Relaxed structures: P42/mcm AgTaF6(001) on P63mc GaN(10-10)

2 cells of AgTaF6(001) on 3 of GaN(10-10), with [100] along [0001]; the film is strained by +4.7% and −3.6% in the plane and −0.5% along its normal. The learned potential PET-MAD placed the film on the substrate, for up to three pairs of terminations. DFT then relaxed up to 6 Å on each side of the interface, with the rest of the substrate held and the rest of the film rigid, and the same atoms of each slab alone.

The interface (8 Ag, 48 F, 42 Ga, 42 N and 8 Ta atoms), relaxed in r2SCAN+rVV10:
148
Lattice="0 5.1828 0 -9.5471 0 0 0 0 50.4" pbc="T T F"
N -6.364 3.224 7.169
N -3.182 3.224 7.169
N 0.001 3.224 7.169
Ga -6.366 5.015 7.432
Ga -3.183 5.015 7.432
Ga -0.001 5.015 7.432
N -7.957 0.658 8.047
N -4.774 0.658 8.047
N -1.592 0.658 8.047
Ga -7.954 2.605 7.973
Ga -4.772 2.605 7.973
Ga -1.59 2.605 7.973
N -7.955 3.223 9.893
N -4.773 3.223 9.893
N -1.59 3.223 9.893
Ga -7.957 5.163 9.947
Ga -4.774 5.163 9.947
Ga -1.592 5.163 9.947
N -6.367 0.646 10.811
N -3.184 0.646 10.811
N -0.002 0.646 10.811
Ga -9.546 2.606 10.801
Ga -6.364 2.606 10.801
Ga -3.181 2.606 10.801
Ga -6.365 0 12.65
Ga -3.182 0 12.65
Ga 0 0 12.65
N -6.365 3.23 12.65
N -3.182 3.23 12.65
N 0 3.23 12.65
N -7.956 0.639 13.568
N -4.774 0.639 13.568
N -1.591 0.639 13.568
Ga -7.956 2.591 13.568
Ga -4.774 2.591 13.568
Ga -1.591 2.591 13.568
Ga -7.956 0 15.406
Ga -4.774 0 15.406
Ga -1.591 0 15.406
N -7.956 3.23 15.406
N -4.774 3.23 15.406
N -1.591 3.23 15.406
N -6.365 0.639 16.324
N -3.182 0.639 16.324
N 0 0.639 16.324
Ga -6.365 2.591 16.324
Ga -3.182 2.591 16.324
Ga 0 2.591 16.324
Ga -6.365 0 18.162
Ga -3.182 0 18.162
Ga 0 0 18.162
N -6.365 3.23 18.162
N -3.182 3.23 18.162
N 0 3.23 18.162
N -7.956 0.639 19.08
N -4.774 0.639 19.08
N -1.591 0.639 19.08
Ga -7.956 2.591 19.08
Ga -4.774 2.591 19.08
Ga -1.591 2.591 19.08
Ga -7.934 0.009 20.916
Ga -4.778 0.016 20.944
Ga -1.607 0.005 20.912
N -7.944 3.237 20.92
N -4.777 3.237 20.926
N -1.598 3.235 20.912
N -9.546 0.64 21.773
N -3.175 0.633 21.844
Ga -6.361 2.582 21.827
Ga -3.186 2.575 21.805
Ga 0 2.579 21.773
N -6.372 0.637 21.863
Ga -9.537 0.005 23.612
N -0.007 3.243 23.639
N -3.178 3.244 23.68
N -6.366 3.261 23.724
Ga -6.365 0.032 23.803
Ga -3.193 0.009 23.762
Ga -7.972 2.485 24.386
Ga -4.767 2.466 24.399
Ga -1.588 2.465 24.359
N -1.554 0.621 24.536
N -8.008 0.648 24.573
N -4.763 0.656 24.567
F -8.305 3.298 26.331
Ag -0.145 0.374 26.359
F -1.579 2.819 26.491
F -3.986 3.571 26.487
F -6.19 2.113 26.902
Ta -2.839 3.185 27.948
Ta -7.387 2.984 28.042
F -6.43 4.599 28.065
F -3.776 1.56 28.182
F -1.851 4.816 28.151
F -8.546 1.454 28.272
F -8.805 3.979 28.859
F -1.599 2.381 29.149
F -4.033 3.986 29.166
F -6.467 2.349 29.564
Ag -0.351 0.547 30.215
Ag -5.082 0.563 30.273
F -8.719 2.443 31.208
F -3.918 2.401 31.225
F -2.026 4.307 31.18
F -6.827 4.363 31.201
F -6.427 1.968 32.552
F -1.653 1.968 32.552
Ta -7.727 3.36 32.552
Ta -2.953 3.36 32.552
F -9.027 4.753 32.554
F -4.253 4.753 32.554
F -8.704 2.405 33.887
F -3.93 2.405 33.887
F -6.751 4.317 33.886
F -1.977 4.317 33.886
Ag -5.34 0.768 34.864
Ag -0.567 0.768 34.864
F -6.775 2.411 35.819
F -2.002 2.411 35.819
F -8.684 4.307 35.825
F -3.91 4.307 35.825
F -9.048 1.966 37.168
F -4.274 1.966 37.168
Ta -7.728 3.357 37.169
Ta -2.954 3.357 37.169
F -6.408 4.749 37.169
F -1.635 4.749 37.169
F -6.774 2.409 38.515
F -2 2.409 38.515
F -8.677 4.299 38.524
F -3.904 4.299 38.524
Ag -5.376 0.735 39.444
Ag -0.61 0.731 39.488
F -8.905 2.54 40.471
F -1.798 4.095 40.498
F -4.003 2.353 40.569
F -6.692 4.284 40.591
F -6.651 1.892 41.637
F -1.745 1.704 41.736
F -4.054 4.733 41.66
F -8.964 4.918 41.743
Ta -2.838 3.234 41.826
Ta -7.876 3.386 41.818
Ag -5.373 0.716 43.23
F -8.798 2.524 43.192
F -3.981 2.488 43.22
F -6.744 4.114 43.231
F -1.917 4.07 43.217

The strained slab of P42/mcm AgTaF6(001) alone (8 Ag, 48 F and 8 Ta atoms), relaxed in r2SCAN+rVV10:
64
Lattice="0 5.1828 0 -9.5471 0 0 0 0 30.24" pbc="T T F"
F -8.61 3.517 6.69
F -3.272 3.998 6.758
Ag -0.164 0.318 7.008
F -1.779 1.912 7.023
F -7.239 1.315 7.081
F -6.014 3.782 7.478
F -4.268 1.677 8.116
Ta -7.49 2.866 8.133
Ta -2.869 2.938 8.241
F -1.405 4.142 8.646
F -9.072 1.936 8.797
F -8.104 4.394 9.117
F -3.956 4.003 9.389
F -6.553 2.179 9.635
F -2.165 1.845 9.665
Ag -0.28 0.489 10.593
Ag -5.006 0.572 10.568
F -8.702 2.495 11.511
F -6.73 4.327 11.533
F -1.993 4.28 11.479
F -3.977 2.451 11.581
F -6.397 1.978 12.869
F -1.623 1.978 12.869
Ta -7.697 3.37 12.87
Ta -2.924 3.37 12.87
F -8.997 4.763 12.871
F -4.223 4.763 12.871
F -8.674 2.415 14.204
F -3.901 2.415 14.204
F -6.721 4.327 14.203
F -1.948 4.327 14.203
Ag -5.311 0.778 15.182
Ag -0.537 0.778 15.182
F -6.746 2.421 16.137
F -1.972 2.421 16.137
F -8.654 4.317 16.142
F -3.881 4.317 16.142
F -9.018 1.976 17.485
F -4.245 1.976 17.485
Ta -7.698 3.367 17.486
Ta -2.924 3.367 17.486
F -6.378 4.759 17.487
F -1.605 4.759 17.487
F -6.744 2.419 18.832
F -1.97 2.419 18.832
F -8.647 4.309 18.842
F -3.874 4.309 18.842
Ag -5.346 0.746 19.761
Ag -0.58 0.741 19.805
F -8.875 2.55 20.788
F -1.768 4.105 20.816
F -3.973 2.363 20.886
F -6.662 4.294 20.908
F -6.622 1.902 21.954
F -4.025 4.743 21.977
F -1.716 1.714 22.053
Ta -2.808 3.244 22.143
Ta -7.846 3.396 22.135
F -8.934 4.928 22.061
Ag -5.343 0.726 23.548
F -8.768 2.534 23.509
F -3.951 2.498 23.537
F -6.714 4.124 23.548
F -1.888 4.08 23.535
